Relaxed point defects in Pt2Ge3 (Pnma)

Each is one defect in a periodic cell, named by the atoms that it adds and removes. Nearby atoms may have rearranged, and its site needn't be the most stable one. Unless it was free, the lattice is the bulk crystal's, which may come from another functional.

One interstitial C atom (CGe48Pt32), relaxed in r2SCAN with the lattice free:
81
Lattice="-16.5491 -6.9282 -0.0458 -16.5665 -13.8564 -6.2245 -33.0981 -27.7128 -0.0917" pbc="T T T"
Ge -42.567 -35.476 -5.909
Ge -42.567 -32.077 -5.909
Ge -25.969 -21.577 -5.884
Ge -25.969 -18.262 -5.884
Ge -47.823 -38.938 -5.765
Ge -47.759 -35.499 -5.725
Ge -31.21 -25.126 -5.679
Ge -31.274 -21.687 -5.719
Ge -54.09 -38.931 -5.382
Ge -37.604 -28.662 -5.336
Ge -37.604 -25.034 -5.336
Ge -20.992 -14.765 -5.291
Pt -33.562 -26.848 -5.17
Pt -60.666 -44.259 -5.059
Pt -49.557 -37.225 -5.126
Pt -33.008 -23.399 -5.08
Pt -44.236 -33.776 -5.026
Pt -44.117 -30.221 -5.013
Pt -27.707 -19.92 -4.986
Pt -16.4 -12.992 -5.049
C -48.115 -33.776 -4.817
Pt -52.514 -40.704 -4.603
Pt -52.449 -37.236 -4.568
Pt -41.241 -33.776 -4.452
Pt -41.296 -30.314 -4.456
Pt -36.19 -26.848 -4.535
Pt -35.9 -23.388 -4.522
Pt -24.662 -19.92 -4.406
Pt -24.747 -16.454 -4.41
Ge -45.709 -35.631 -4.187
Ge -45.709 -31.922 -4.187
Ge -29.288 -21.67 -4.164
Ge -29.288 -18.17 -4.164
Ge -39.551 -32.006 -3.808
Ge -39.552 -28.638 -3.77
Ge -23.002 -14.762 -3.763
Ge -50.819 -39.003 -3.687
Ge -23.003 -18.13 -3.725
Ge -34.349 -28.558 -3.612
Ge -34.349 -25.138 -3.612
Ge -17.721 -14.693 -3.595
Ge -48.078 -33.776 -2.84
Ge -32.052 -23.373 -2.778
Ge -31.809 -19.92 -2.792
Ge -43.306 -33.776 -2.68
Ge -15.503 -9.538 -2.732
Ge -43.111 -30.296 -2.648
Ge -26.745 -19.92 -2.634
Ge -26.562 -16.472 -2.602
Ge -20.589 -12.992 -2.266
Ge -36.83 -30.298 -2.226
Ge -37.12 -26.848 -2.238
Ge -20.281 -16.47 -2.18
Pt -41.495 -32.162 -2.023
Pt -41.491 -28.454 -2.003
Pt -24.942 -18.314 -1.957
Pt -24.946 -14.606 -1.978
Pt -30.241 -24.912 -1.869
Pt -30.269 -21.787 -1.864
Pt -13.72 -11.124 -1.818
Pt -13.692 -7.999 -1.823
Pt -49.724 -35.36 -1.474
Pt -38.567 -28.731 -1.419
Pt -33.175 -25.264 -1.428
Pt -33.243 -21.557 -1.361
Pt -22.018 -18.037 -1.373
Pt -22.017 -14.886 -1.405
Pt -5.468 -4.169 -1.359
Pt -16.694 -11.355 -1.315
Ge -45.327 -33.776 -1.137
Ge -28.522 -23.361 -1.059
Ge -28.763 -19.92 -1.078
Ge -11.973 -9.55 -1.013
Ge -18.609 -12.992 -0.779
Ge -35.002 -26.848 -0.737
Ge -34.824 -23.419 -0.709
Ge -18.275 -9.493 -0.663
Ge -40.346 -30.312 -0.584
Ge -40.06 -26.848 -0.511
Ge -23.797 -16.456 -0.538
Ge -23.495 -12.992 -0.497
